Relaxed structures from a DFT study of a Si dangling bond (backed by three O) near the interface of SiO2 on Si0.75Ge0.25(110) strained to Si

They can include metastable forms and reference structures, such as a clean host or a free molecule. Learned potentials proposed many of the starting structures, and made any amorphous part.

A reaction's end (Ge24H7O73Si128, charge +1), relaxed in r2SCAN:
232
Lattice="10.8886 0 0 0 11.5491 0 -0.1192 0.8476 31.2664" pbc="T T T"
Si 1.506 4.117 0.548
Si 1.489 0.328 0.608
Si 7.98 6.074 0.634
Si 7.94 2.157 0.688
Si 2.866 6.052 0.677
Si 1.466 7.912 0.656
Si 2.732 9.891 0.701
Si 2.888 2.215 0.764
Si 6.723 8.031 0.84
Si 8.085 9.93 0.817
Si 6.637 0.208 0.857
Si 6.693 4.135 0.854
Si 0.016 0.302 2.506
Si 9.516 2.204 2.478
Si 0.027 4.129 2.461
Si 9.503 6.03 2.467
Ge 0.021 7.957 2.573
Si 9.546 9.929 2.63
Si 4.028 6.054 2.71
Si 3.991 9.906 2.692
Si 5.346 0.25 2.78
Si 4.037 2.181 2.779
Ge 5.391 4.123 2.812
Ge 5.4 7.997 2.787
Si 1.246 0.271 4.545
Si 8.162 2.196 4.474
Si 1.291 4.162 4.494
Si 8.201 6.047 4.493
Si 6.786 0.292 4.616
Ge 2.616 2.2 4.647
Si 2.671 6.05 4.605
Si 1.302 7.946 4.613
Ge 2.65 9.902 4.637
Ge 8.185 9.907 4.606
Si 6.857 4.132 4.655
Si 6.826 7.949 4.669
Si 10.853 0.246 6.51
Ge 9.47 2.172 6.486
Ge -0.019 4.153 6.497
Si 4.083 6.045 6.506
Si 9.497 6.089 6.466
Si 5.459 0.26 6.561
Ge 4.079 2.21 6.592
Si 5.471 4.147 6.555
Si -0.026 7.981 6.551
Si 5.436 7.973 6.569
Si 4.085 9.9 6.564
Si 9.513 9.892 6.583
Ge 8.125 6.063 8.426
Ge 1.346 0.269 8.472
Si 6.792 0.267 8.491
Si 2.702 2.222 8.532
Si 8.126 2.191 8.471
Si 1.336 4.109 8.482
Si 6.776 4.104 8.493
Ge 2.718 6.052 8.474
Si 1.338 7.997 8.478
Si 6.751 8.007 8.523
Si 2.738 9.876 8.501
Si 8.146 9.9 8.499
Si 9.491 2.189 10.396
Si -0.011 4.088 10.411
Si 4.077 6.086 10.431
Ge 9.545 6.063 10.402
Si 0.018 8.02 10.433
Si 9.515 9.902 10.415
Si -0.034 11.821 10.439
Ge 5.406 11.817 10.446
Si 4.013 2.204 10.466
Ge 5.417 4.126 10.459
Si 5.43 7.988 10.476
Si 4.037 9.864 10.469
Si 8.134 2.194 12.324
Si 2.68 2.189 12.397
Si 1.32 4.103 12.354
Si 6.784 4.096 12.414
Ge 2.677 6.065 12.355
Ge 8.136 6.055 12.388
Si 1.309 8.021 12.409
Si 6.746 7.994 12.432
Si 2.708 9.902 12.419
Ge 8.163 9.901 12.387
Si 1.346 11.808 12.36
Si 6.777 11.836 12.403
Si 4.058 2.174 14.307
Ge 9.52 2.219 14.258
Si 5.427 4.075 14.333
Si 0.009 4.153 14.301
Ge 4.101 6.068 14.333
Si 9.53 6.065 14.314
Ge 0.016 11.784 14.35
Si 5.42 11.828 14.326
Si -0.029 7.983 14.357
Si 5.427 8.035 14.39
Si 4.034 9.922 14.389
Si 9.487 9.869 14.376
Si 1.457 4.102 16.16
Ge 8.081 6.056 16.208
Si 2.777 2.17 16.265
Ge 8.201 2.195 16.278
Si 6.742 4.094 16.271
Si 2.73 6.037 16.268
Si 8.079 9.912 16.263
Si 6.753 11.829 16.262
Si 1.353 11.851 16.339
Ge 1.31 7.975 16.364
Si 6.695 8.021 16.383
Si 2.712 9.926 16.378
Si 0.192 4.198 18.079
Si 9.52 5.944 18.067
Si 4.109 2.184 18.22
Si 9.668 2.329 18.186
Si 5.441 4.111 18.239
Si 4.036 5.994 18.207
Si 9.413 9.974 18.171
Si 5.447 11.801 18.22
Si 10.67 7.981 18.254
Si -0.034 11.816 18.265
Si 5.292 7.95 18.354
Si 3.999 9.973 18.383
H 3.185 2.175 19.395
O 8.633 2.751 19.405
O 8.608 5.507 19.381
O 1.045 4.345 19.504
O 6.433 11.744 19.547
O 6.384 4.11 19.604
O 3.108 5.998 19.571
O 8.528 10.106 19.567
O 0.85 11.588 19.643
O 6.12 7.69 19.783
O 3.114 10.25 19.767
Si 7.963 4.129 19.94
Si 1.914 5.351 20.434
Si 0.276 7.93 20.533
Si 7.427 10.867 20.461
Si 1.767 10.646 20.586
O 1.016 6.561 21.025
O 1.052 9.268 21.049
H 9.838 7.953 21.183
Si 6.12 8.201 21.307
O 6.654 9.73 21.321
O 8.255 4.124 21.511
O 8.096 11.894 21.523
O 2.511 4.529 21.684
O 4.64 8.217 21.985
O 1.973 11.464 21.965
O 7.001 7.224 22.282
O 3.128 2.119 22.6
O 4.973 4.011 22.598
Si 3.376 3.713 22.743
Si 8.737 4.612 22.945
Si 7.707 0.846 23.002
O 6.616 2.026 23.018
O 9.201 6.169 23.022
Si 2.121 0.989 23.156
O 9.994 3.74 23.454
Si 8.116 7.293 23.465
O 0.733 1.691 23.641
Si 6.103 3.431 23.612
Si 4.463 8.343 23.588
O 8.439 8.888 23.644
O 9.043 1.291 23.783
O 7.038 11.192 23.821
O 7.402 4.371 23.859
O 3.23 9.297 23.965
Si 10.234 2.301 24.143
H 0.414 9.612 24.122
O 4.144 6.873 24.211
O 5.836 8.935 24.236
O 2.956 4.072 24.28
Si 7.242 9.718 24.396
O 2.698 11.78 24.47
O 0.817 9.92 24.937
O 7.818 6.878 25.031
Si 2.401 10.26 24.967
O 5.367 3.274 25.066
Si 3.916 3.818 25.566
Si 3.637 6.712 25.744
O 10.127 2.545 25.777
O 2.033 6.947 25.845
O 7.612 9.91 25.97
O 10.292 7.141 26.096
O 9.013 4.899 26.338
O 4.046 5.252 26.319
Si 8.802 6.524 26.263
O 3.268 2.708 26.532
O 2.864 10.046 26.509
H 6.799 12.256 26.535
O 4.391 7.875 26.569
Si 9.544 3.511 26.905
Si 0.813 7.047 26.892
Si 6.802 10.845 27.012
H 7.699 1.99 27.212
O 5.304 10.333 27.151
Si 4.076 9.299 27.272
O 8.117 2.781 27.614
O 8.137 7.08 27.621
O 1.348 1.326 27.774
O 0.84 5.738 27.832
Si 2.631 2.291 27.942
O 1.026 8.285 27.892
O 10.411 3.612 28.244
O 7.484 10.852 28.47
O 9.846 12.027 28.538
O 2.135 3.631 28.713
O 9.693 9.414 28.707
O 3.723 1.492 28.84
Si 0.776 4.493 28.831
O 7.417 4.962 28.819
O 3.885 8.915 28.833
Si 0.531 12.125 28.95
O 5.919 2.828 29.033
Si 7.431 6.579 28.977
Si 7.4 3.409 29.088
O 5.917 7.133 29.069
Si 0.373 9.175 29.052
O 1.11 10.62 29.095
Si 8.95 10.789 29.114
Si 4.773 8.001 29.844
Si 4.778 2.061 29.921
O 8.306 2.931 30.317
O 8.322 6.953 30.28
O 0.649 1.333 30.376
O 0.536 4.906 30.368
O 0.491 8.524 30.52
O 3.783 6.998 30.641
O 8.885 10.903 30.712
O 5.54 0.923 30.766
O 5.545 9.007 30.84
H 3.556 10.751 30.825
O 3.998 3.072 30.9
H 5.645 5.003 30.957

A reaction's end (Ge24H7O73Si128, charge +1), relaxed in r2SCAN:
232
Lattice="10.8886 0 0 0 11.5491 0 -0.1192 0.8476 31.2664" pbc="T T T"
Si 1.507 4.103 0.547
Si 1.503 0.332 0.627
Si 7.934 2.171 0.634
Si 7.969 6.078 0.624
Si 2.858 6.044 0.69
Si 1.466 7.909 0.655
Si 2.731 9.889 0.713
Si 2.904 2.215 0.777
Si 6.679 4.141 0.835
Si 6.719 8.038 0.848
Si 8.067 9.945 0.844
Si 6.629 0.227 0.858
Si 0.008 0.313 2.506
Si 9.496 2.209 2.454
Si 0.021 4.126 2.456
Si 9.496 6.028 2.459
Ge 0.014 7.955 2.568
Si 9.547 9.933 2.637
Si 4.027 6.052 2.717
Si 3.991 9.91 2.7
Si 5.344 0.257 2.785
Si 4.044 2.19 2.792
Ge 5.402 4.129 2.811
Ge 5.394 7.998 2.792
Si 1.24 0.277 4.545
Si 8.161 2.199 4.466
Si 1.283 4.164 4.493
Si 8.201 6.048 4.492
Si 6.785 0.296 4.619
Si 2.665 6.051 4.607
Si 1.298 7.948 4.61
Ge 2.643 9.906 4.639
Ge 8.182 9.909 4.61
Ge 2.612 2.206 4.651
Si 6.857 4.134 4.659
Si 6.825 7.95 4.67
Si 10.85 0.25 6.511
Ge 9.465 2.174 6.481
Ge -0.023 4.154 6.497
Si 4.079 6.046 6.508
Si 9.495 6.091 6.467
Si 5.455 0.262 6.562
Ge 4.075 2.213 6.595
Si 5.469 4.149 6.556
Si 5.432 7.975 6.569
Si 10.86 7.983 6.551
Si 4.08 9.902 6.565
Si 9.511 9.894 6.586
Ge 8.122 6.065 8.425
Ge 1.343 0.271 8.473
Si 6.788 0.269 8.493
Si 2.699 2.224 8.535
Si 8.122 2.193 8.469
Si 1.333 4.11 8.483
Si 6.773 4.106 8.494
Ge 2.715 6.053 8.476
Si 1.336 7.999 8.478
Si 6.747 8.008 8.524
Si 2.735 9.877 8.503
Si 8.143 9.901 8.502
Si 9.487 2.19 10.394
Si -0.015 4.088 10.412
Si 4.074 6.087 10.433
Ge 9.541 6.064 10.402
Si 0.015 8.021 10.434
Si 9.512 9.902 10.417
Si -0.037 11.822 10.44
Ge 5.403 11.818 10.45
Si 4.01 2.204 10.47
Ge 5.415 4.127 10.461
Si 5.427 7.989 10.478
Si 4.034 9.865 10.471
Si 8.13 2.194 12.323
Si 2.678 2.19 12.4
Si 1.316 4.103 12.356
Si 6.78 4.096 12.416
Ge 2.674 6.066 12.355
Ge 8.133 6.054 12.39
Si 1.306 8.021 12.41
Si 6.743 7.994 12.434
Si 2.705 9.902 12.42
Ge 8.159 9.901 12.389
Si 1.343 11.808 12.362
Si 6.774 11.836 12.407
Si 4.054 2.173 14.312
Ge 9.517 2.218 14.255
Si 5.424 4.074 14.336
Si 0.006 4.152 14.303
Ge 4.098 6.067 14.334
Si 9.527 6.064 14.316
Si 5.418 11.827 14.332
Si -0.032 7.981 14.358
Si 5.423 8.034 14.392
Si 4.031 9.922 14.392
Si 9.484 9.868 14.378
Ge 0.013 11.783 14.351
Si 1.454 4.099 16.163
Ge 8.079 6.055 16.211
Si 2.774 2.167 16.27
Ge 8.199 2.194 16.275
Si 6.739 4.092 16.275
Si 2.727 6.035 16.268
Si 8.077 9.911 16.265
Si 1.348 11.848 16.343
Si 6.752 11.829 16.271
Ge 1.306 7.972 16.364
Si 6.693 8.02 16.384
Si 2.706 9.924 16.379
Si 0.19 4.195 18.083
Si 9.518 5.94 18.071
Si 4.106 2.182 18.226
Si 9.665 2.326 18.183
Si 5.439 4.11 18.243
Si 4.034 5.993 18.206
Si 9.406 9.968 18.175
Si 5.443 11.797 18.229
Si 10.668 7.977 18.256
Si -0.04 11.812 18.269
Si 5.287 7.951 18.351
Si 3.992 9.972 18.383
H 3.183 2.174 19.402
O 8.62 2.742 19.396
O 8.606 5.502 19.386
O 1.045 4.344 19.507
O 6.38 4.11 19.611
O 3.104 6.005 19.57
O 8.514 10.091 19.571
O 0.844 11.586 19.649
O 6.415 11.726 19.569
O 6.115 7.695 19.786
O 3.11 10.248 19.772
Si 7.96 4.121 19.939
Si 1.914 5.353 20.434
Si 0.276 7.929 20.534
Si 7.42 10.851 20.471
Si 1.763 10.645 20.59
O 1.016 6.56 21.029
O 1.05 9.266 21.055
H 9.837 7.953 21.183
Si 6.114 8.189 21.311
O 6.661 9.716 21.354
O 8.264 4.103 21.508
O 8.095 11.87 21.537
O 2.522 4.534 21.682
O 4.632 8.222 21.991
O 1.969 11.462 21.971
O 6.978 7.206 22.296
O 3.136 2.118 22.582
O 4.985 4.007 22.588
Si 3.386 3.711 22.733
Si 8.753 4.597 22.939
Si 7.735 0.858 23.007
O 6.628 2.021 23.024
O 9.208 6.16 22.998
Si 2.123 1 23.151
O 10.01 3.737 23.449
Si 8.118 7.265 23.456
Si 6.115 3.435 23.606
Si 4.449 8.341 23.59
O 8.438 8.874 23.603
O 0.749 1.7 23.657
O 9.072 1.294 23.772
O 7.41 4.378 23.847
O 7.069 11.215 23.875
O 3.222 9.293 23.981
H 0.428 9.598 24.134
Si 10.251 2.314 24.178
O 4.143 6.873 24.215
O 5.823 8.956 24.244
O 2.968 4.064 24.272
Si 7.245 9.702 24.331
O 2.724 11.79 24.46
O 0.818 9.949 24.938
O 7.83 6.881 25.025
Si 2.401 10.283 24.963
O 5.375 3.264 25.054
Si 3.925 3.804 25.56
Si 3.605 6.689 25.736
O 10.133 2.552 25.787
O 2.006 6.934 25.829
O 7.66 9.857 25.934
O 10.274 7.151 26.119
H 6.54 12.168 26.166
O 9.03 4.886 26.338
O 4.038 5.241 26.311
Si 8.797 6.485 26.273
O 3.297 2.686 26.523
O 2.877 10.088 26.512
O 4.341 7.86 26.578
H 6.942 0.906 26.76
Si 0.8 7.048 26.899
Si 9.459 3.451 26.952
Si 6.839 10.506 27.101
O 5.312 10.255 27.168
Si 4.005 9.258 27.294
O 8.122 2.771 27.608
O 8.099 7.074 27.61
O 1.379 1.332 27.771
Si 2.656 2.303 27.944
O 0.864 5.785 27.883
O 1.034 8.327 27.853
O 10.46 3.61 28.214
O 7.531 10.903 28.443
O 9.883 12.055 28.559
O 2.171 3.656 28.693
O 9.702 9.444 28.711
O 3.734 1.491 28.846
Si 0.787 4.488 28.821
O 7.365 4.955 28.864
O 3.857 8.92 28.858
O 5.925 2.824 29.036
Si 7.444 3.359 28.978
Si 7.408 6.553 28.977
O 5.904 7.17 29.049
Si 0.393 9.189 29.042
Si 0.572 12.149 28.957
O 1.129 10.632 29.096
Si 9.007 10.833 29.145
Si 4.801 2.071 29.919
Si 4.767 8.001 29.864
O 8.297 2.926 30.292
O 8.3 6.978 30.268
O 0.687 1.345 30.384
O 0.551 4.879 30.369
O 0.507 8.525 30.502
O 3.783 7 30.657
O 8.859 10.925 30.724
O 5.536 0.911 30.769
O 5.545 9.023 30.836
H 3.555 10.755 30.837
O 4.005 3.065 30.91
H 5.6 5.034 30.969

A reaction's end (Ge24H7O73Si128, charge +1), relaxed in HSE06:
232
Lattice="10.8886 0 0 0 11.5491 0 -0.1192 0.8476 31.2664" pbc="T T T"
Si 1.497 0.324 0.635
Si 1.506 4.112 0.561
Si 7.978 6.076 0.647
Si 7.942 2.163 0.713
Si 2.865 6.051 0.686
Si 1.468 7.911 0.67
Si 2.735 9.888 0.727
Si 2.891 2.215 0.786
Si 8.073 9.934 0.826
Si 6.632 0.216 0.877
Si 6.695 4.138 0.873
Si 6.717 8.031 0.852
Si 0.014 0.302 2.52
Si 9.518 2.205 2.497
Si 0.025 4.131 2.47
Si 9.501 6.029 2.477
Ge 0.018 7.956 2.584
Si 9.544 9.931 2.633
Si 4.025 6.054 2.719
Si 3.991 9.907 2.712
Si 5.344 0.251 2.798
Si 4.042 2.181 2.795
Ge 5.392 4.126 2.831
Ge 5.397 7.995 2.802
Si 8.161 2.197 4.484
Si 1.289 4.166 4.5
Si 8.203 6.048 4.5
Si 1.241 0.27 4.554
Si 6.787 0.294 4.627
Si 2.67 6.052 4.612
Si 1.301 7.946 4.623
Ge 8.185 9.908 4.611
Ge 2.612 2.202 4.656
Si 6.862 4.134 4.669
Si 6.828 7.947 4.679
Ge 2.648 9.903 4.653
Si 10.852 0.245 6.516
Ge 9.47 2.171 6.492
Ge -0.019 4.155 6.501
Si 4.085 6.046 6.508
Si 9.498 6.093 6.469
Si 5.461 0.26 6.568
Ge 4.081 2.211 6.597
Si 5.473 4.149 6.561
Si 5.437 7.974 6.575
Si 10.862 7.983 6.556
Si 4.089 9.9 6.573
Si 9.514 9.892 6.587
Ge 8.125 6.066 8.425
Ge 1.349 0.269 8.474
Si 6.794 0.268 8.493
Si 2.703 2.224 8.535
Si 8.125 2.192 8.474
Si 1.338 4.11 8.484
Si 6.777 4.104 8.495
Ge 2.719 6.054 8.474
Si 1.34 8 8.478
Si 6.751 8.01 8.526
Si 2.741 9.875 8.505
Si 8.147 9.901 8.5
Si 9.492 2.19 10.393
Si -0.01 4.086 10.409
Si 4.08 6.09 10.429
Ge 9.549 6.066 10.398
Si 0.021 8.025 10.43
Si 9.516 9.903 10.412
Si -0.034 11.822 10.437
Ge 5.405 11.817 10.446
Si 4.013 2.204 10.465
Ge 5.417 4.127 10.458
Si 5.432 7.99 10.477
Si 4.038 9.863 10.47
Si 8.135 2.195 12.317
Si 1.322 4.103 12.348
Ge 2.676 6.069 12.35
Si 2.679 2.189 12.391
Si 6.787 4.096 12.408
Ge 8.138 6.056 12.382
Si 1.31 8.026 12.403
Si 6.747 7.995 12.43
Si 2.71 9.903 12.414
Ge 8.164 9.902 12.383
Si 1.348 11.806 12.352
Si 6.78 11.839 12.399
Ge 9.527 2.22 14.246
Si 4.06 2.173 14.294
Si 5.426 4.073 14.32
Si 0.013 4.157 14.292
Ge 4.105 6.07 14.326
Si 9.537 6.067 14.303
Si -0.025 7.984 14.347
Ge 0.02 11.782 14.34
Si 5.421 11.829 14.317
Si 5.429 8.039 14.386
Si 4.036 9.924 14.381
Si 9.489 9.867 14.37
Si 1.466 4.102 16.145
Si 2.784 2.171 16.249
Si 6.747 4.092 16.248
Ge 8.08 6.06 16.189
Si 6.756 11.829 16.249
Ge 8.204 2.195 16.264
Si 2.733 6.037 16.261
Si 8.079 9.913 16.252
Si 1.362 11.852 16.323
Ge 1.311 7.976 16.354
Si 6.694 8.024 16.378
Si 2.714 9.927 16.364
Si 9.523 5.942 18.045
Si 0.199 4.201 18.061
Si 4.12 2.183 18.196
Si 9.678 2.332 18.166
Si 5.454 4.105 18.211
Si 4.046 5.984 18.195
Si 10.662 7.982 18.237
Si 9.414 9.981 18.157
Si -0.026 11.82 18.244
Si 5.45 11.797 18.204
Si 5.286 7.95 18.349
Si 3.997 9.976 18.369
H 3.198 2.179 19.37
O 8.655 2.75 19.392
O 8.616 5.499 19.356
O 1.048 4.349 19.484
O 6.428 11.733 19.532
O 6.401 4.097 19.569
O 3.131 5.964 19.562
O 8.539 10.127 19.554
O 0.853 11.595 19.621
O 3.114 10.266 19.749
O 6.105 7.696 19.781
Si 7.974 4.123 19.916
Si 1.922 5.345 20.417
Si 7.429 10.87 20.447
Si 0.285 7.93 20.511
Si 1.765 10.653 20.565
O 1.038 6.568 20.991
O 1.057 9.271 21.011
H 9.857 7.945 21.177
Si 6.124 8.204 21.303
O 6.668 9.725 21.304
O 8.255 4.126 21.487
O 8.083 11.9 21.513
O 2.494 4.524 21.679
O 4.651 8.227 21.991
O 1.948 11.463 21.951
O 7.005 7.231 22.279
O 3.088 2.114 22.586
O 4.95 3.985 22.583
Si 3.353 3.701 22.733
Si 8.717 4.607 22.927
Si 7.693 0.836 22.995
O 6.604 2.015 23.017
O 9.188 6.159 23.014
Si 2.088 0.983 23.144
O 9.96 3.726 23.45
Si 8.113 7.287 23.466
O 0.702 1.681 23.634
Si 6.083 3.421 23.597
Si 4.47 8.348 23.591
O 8.443 8.878 23.648
O 9.021 1.278 23.788
O 7.373 4.374 23.825
O 7.026 11.174 23.799
O 3.255 9.32 23.964
Si 10.207 2.293 24.142
H 0.428 9.594 24.136
O 4.122 6.886 24.21
O 5.85 8.915 24.242
O 2.946 4.06 24.271
Si 7.246 9.712 24.392
O 2.668 11.781 24.458
O 0.838 9.889 24.949
O 7.828 6.87 25.033
Si 2.411 10.263 24.969
O 5.356 3.27 25.052
Si 3.908 3.815 25.555
Si 3.624 6.711 25.742
O 10.103 2.544 25.774
O 2.023 6.938 25.862
O 7.621 9.926 25.957
O 10.288 7.124 26.12
O 8.997 4.892 26.349
O 4.041 5.249 26.299
Si 8.796 6.515 26.274
O 3.266 2.711 26.529
O 2.892 10.057 26.505
H 6.769 12.259 26.52
O 4.38 7.867 26.572
Si 9.54 3.51 26.91
Si 0.809 7.049 26.911
Si 6.808 10.852 27.002
H 7.689 2.011 27.233
O 5.327 10.307 27.165
Si 4.088 9.291 27.274
O 8.126 2.781 27.645
O 8.126 7.072 27.629
O 1.368 1.326 27.8
Si 2.643 2.299 27.946
O 0.845 5.758 27.87
O 1.017 8.297 27.896
O 10.425 3.622 28.234
O 7.51 10.881 28.447
O 9.87 12.034 28.565
O 2.143 3.641 28.705
O 9.7 9.426 28.731
O 3.745 1.516 28.84
Si 0.784 4.495 28.84
O 7.429 4.964 28.843
O 3.896 8.907 28.834
Si 7.431 6.578 28.991
Si 0.552 12.124 28.974
O 5.932 2.841 29.066
Si 7.412 3.416 29.117
O 5.915 7.122 29.085
Si 0.379 9.181 29.066
O 1.123 10.619 29.113
Si 8.958 10.803 29.122
Si 4.783 2.076 29.939
Si 4.774 7.995 29.853
O 8.313 2.943 30.348
O 8.315 6.957 30.295
O 0.671 1.323 30.401
O 0.547 4.884 30.381
O 0.503 8.53 30.53
O 3.78 7.002 30.653
O 8.854 10.913 30.715
O 5.536 0.94 30.789
O 5.546 8.996 30.849
O 3.988 3.077 30.913
H 3.563 10.751 30.855
H 5.647 4.997 30.978

A reaction's end (Ge24H7O73Si128, charge +1), relaxed in HSE06:
232
Lattice="10.8886 0 0 0 11.5491 0 -0.1192 0.8476 31.2664" pbc="T T T"
Si 1.51 4.099 0.559
Si 7.968 6.079 0.637
Si 1.511 0.328 0.654
Si 7.936 2.175 0.658
Si 2.858 6.044 0.697
Si 1.47 7.909 0.671
Si 2.736 9.887 0.74
Si 2.907 2.214 0.797
Si 6.626 0.235 0.875
Si 6.682 4.143 0.854
Si 6.715 8.035 0.861
Si 8.056 9.948 0.853
Si 0.006 0.313 2.521
Si 9.499 2.211 2.472
Si 0.02 4.127 2.464
Si 9.495 6.027 2.469
Ge 0.012 7.955 2.58
Si 9.547 9.935 2.64
Si 4.024 6.051 2.726
Si 3.994 9.911 2.721
Si 5.344 0.257 2.801
Si 4.049 2.19 2.807
Ge 5.404 4.132 2.829
Ge 5.391 7.996 2.807
Si 8.161 2.199 4.475
Si 1.282 4.167 4.497
Si 8.204 6.048 4.499
Si 1.237 0.276 4.554
Si 6.787 0.297 4.628
Si 2.665 6.051 4.614
Si 1.298 7.947 4.62
Ge 8.184 9.91 4.615
Ge 2.609 2.207 4.659
Si 6.863 4.136 4.672
Si 6.828 7.947 4.68
Ge 2.642 9.907 4.654
Si 10.849 0.248 6.517
Ge 9.466 2.173 6.487
Ge -0.022 4.156 6.502
Si 4.082 6.047 6.509
Si 9.498 6.094 6.469
Si 5.458 0.261 6.568
Ge 4.079 2.213 6.6
Si 5.471 4.15 6.562
Si 5.434 7.975 6.575
Si 10.861 7.984 6.556
Si 4.085 9.902 6.574
Si 9.513 9.893 6.59
Ge 8.122 6.067 8.425
Ge 1.347 0.27 8.475
Si 6.791 0.269 8.495
Si 2.701 2.225 8.537
Si 8.122 2.193 8.471
Si 1.335 4.11 8.485
Si 6.775 4.105 8.496
Ge 2.716 6.054 8.476
Si 1.338 8.001 8.478
Si 6.748 8.011 8.527
Si 2.739 9.876 8.506
Si 8.144 9.902 8.502
Si 9.489 2.19 10.392
Si -0.013 4.086 10.41
Si 4.077 6.09 10.43
Ge 9.546 6.066 10.398
Si 0.018 8.025 10.43
Si 9.514 9.904 10.413
Si -0.036 11.823 10.437
Ge 5.403 11.817 10.448
Si 4.01 2.205 10.468
Ge 5.414 4.128 10.459
Si 5.429 7.99 10.478
Si 4.036 9.863 10.472
Si 8.132 2.195 12.316
Si 1.319 4.103 12.35
Si 2.677 2.189 12.394
Si 6.783 4.095 12.41
Ge 2.674 6.069 12.35
Ge 8.135 6.055 12.383
Si 1.307 8.026 12.404
Si 6.744 7.995 12.432
Si 2.707 9.903 12.416
Ge 8.161 9.902 12.385
Si 1.346 11.807 12.353
Si 6.777 11.838 12.403
Ge 9.524 2.219 14.244
Si 4.056 2.172 14.298
Si 5.423 4.072 14.323
Si 0.011 4.155 14.294
Ge 4.102 6.069 14.326
Si 9.534 6.066 14.305
Si -0.029 7.983 14.348
Ge 0.017 11.781 14.341
Si 5.419 11.828 14.324
Si 5.426 8.038 14.387
Si 4.033 9.924 14.383
Si 9.486 9.866 14.372
Si 1.463 4.099 16.148
Ge 8.078 6.058 16.193
Si 2.78 2.167 16.254
Ge 8.202 2.194 16.261
Si 6.744 4.092 16.251
Si 2.731 6.036 16.261
Si 8.076 9.912 16.255
Si 6.754 11.828 16.258
Si 1.356 11.85 16.327
Ge 1.308 7.973 16.355
Si 6.692 8.024 16.379
Si 2.708 9.926 16.365
Si 9.52 5.938 18.049
Si 0.197 4.199 18.065
Si 4.117 2.182 18.202
Si 9.675 2.329 18.163
Si 5.451 4.105 18.215
Si 4.043 5.984 18.194
Si 10.66 7.979 18.239
Si 9.408 9.976 18.161
Si -0.033 11.816 18.248
Si 5.445 11.794 18.213
Si 5.281 7.951 18.347
Si 3.989 9.976 18.369
H 3.197 2.181 19.378
O 8.642 2.742 19.384
O 8.613 5.494 19.361
O 1.047 4.349 19.488
O 6.396 4.098 19.576
O 3.126 5.971 19.561
O 8.524 10.113 19.557
O 0.847 11.594 19.626
O 6.41 11.714 19.554
O 6.1 7.702 19.784
O 3.108 10.264 19.753
Si 7.971 4.116 19.916
Si 1.92 5.347 20.418
Si 0.283 7.93 20.512
Si 7.422 10.854 20.457
Si 1.76 10.653 20.569
O 1.037 6.569 20.996
O 1.052 9.271 21.019
H 9.854 7.945 21.177
Si 6.118 8.193 21.308
O 6.675 9.712 21.338
O 8.262 4.106 21.485
O 8.082 11.878 21.527
O 2.503 4.531 21.678
O 4.643 8.231 21.996
O 1.945 11.461 21.957
O 6.982 7.213 22.293
O 3.094 2.115 22.57
O 4.959 3.983 22.574
Si 3.362 3.701 22.726
Si 8.732 4.592 22.922
Si 7.72 0.851 23
O 6.616 2.013 23.023
O 9.195 6.15 22.99
Si 2.089 0.994 23.14
O 9.975 3.722 23.445
Si 8.117 7.259 23.457
Si 6.094 3.427 23.591
Si 4.457 8.345 23.592
O 8.442 8.865 23.604
O 0.716 1.689 23.651
O 9.05 1.279 23.778
O 7.38 4.382 23.814
O 7.054 11.201 23.854
O 3.246 9.315 23.98
H 0.441 9.588 24.147
Si 10.223 2.305 24.178
O 4.123 6.886 24.214
O 5.836 8.937 24.249
O 2.957 4.054 24.265
Si 7.25 9.696 24.324
O 2.696 11.791 24.448
O 5.363 3.261 25.04
O 7.844 6.877 25.027
O 0.837 9.922 24.951
Si 2.411 10.284 24.965
Si 3.917 3.802 25.55
Si 3.597 6.69 25.734
O 10.11 2.55 25.785
O 2 6.927 25.846
O 7.671 9.873 25.92
O 10.274 7.135 26.146
H 6.514 12.166 26.175
O 9.015 4.88 26.346
O 4.035 5.24 26.292
Si 8.795 6.478 26.284
O 3.293 2.691 26.522
O 2.906 10.097 26.506
O 4.336 7.853 26.58
H 6.942 0.895 26.758
Si 0.8 7.05 26.92
Si 9.457 3.453 26.959
Si 6.856 10.509 27.092
O 5.336 10.237 27.169
Si 4.022 9.255 27.293
O 8.133 2.774 27.638
O 8.091 7.066 27.618
O 1.397 1.332 27.799
Si 2.668 2.312 27.95
O 0.876 5.803 27.919
O 1.031 8.336 27.862
O 10.476 3.623 28.201
O 7.556 10.914 28.422
O 9.904 12.056 28.587
O 2.18 3.664 28.689
O 9.713 9.451 28.734
O 3.757 1.514 28.845
Si 0.797 4.491 28.829
O 7.378 4.957 28.888
O 3.877 8.918 28.856
Si 7.458 3.364 29.006
Si 7.409 6.551 28.991
Si 0.59 12.146 28.982
O 5.941 2.836 29.07
O 5.905 7.159 29.065
Si 0.402 9.193 29.058
O 1.143 10.631 29.113
Si 9.016 10.839 29.156
Si 4.807 2.085 29.936
Si 4.771 7.996 29.871
O 8.307 2.938 30.321
O 8.296 6.981 30.283
O 0.706 1.333 30.41
O 0.563 4.861 30.38
O 0.521 8.532 30.515
O 3.778 7.007 30.664
O 8.829 10.927 30.726
O 5.531 0.926 30.791
O 5.548 9.012 30.848
O 3.997 3.068 30.922
H 3.562 10.754 30.866
H 5.601 5.031 30.99
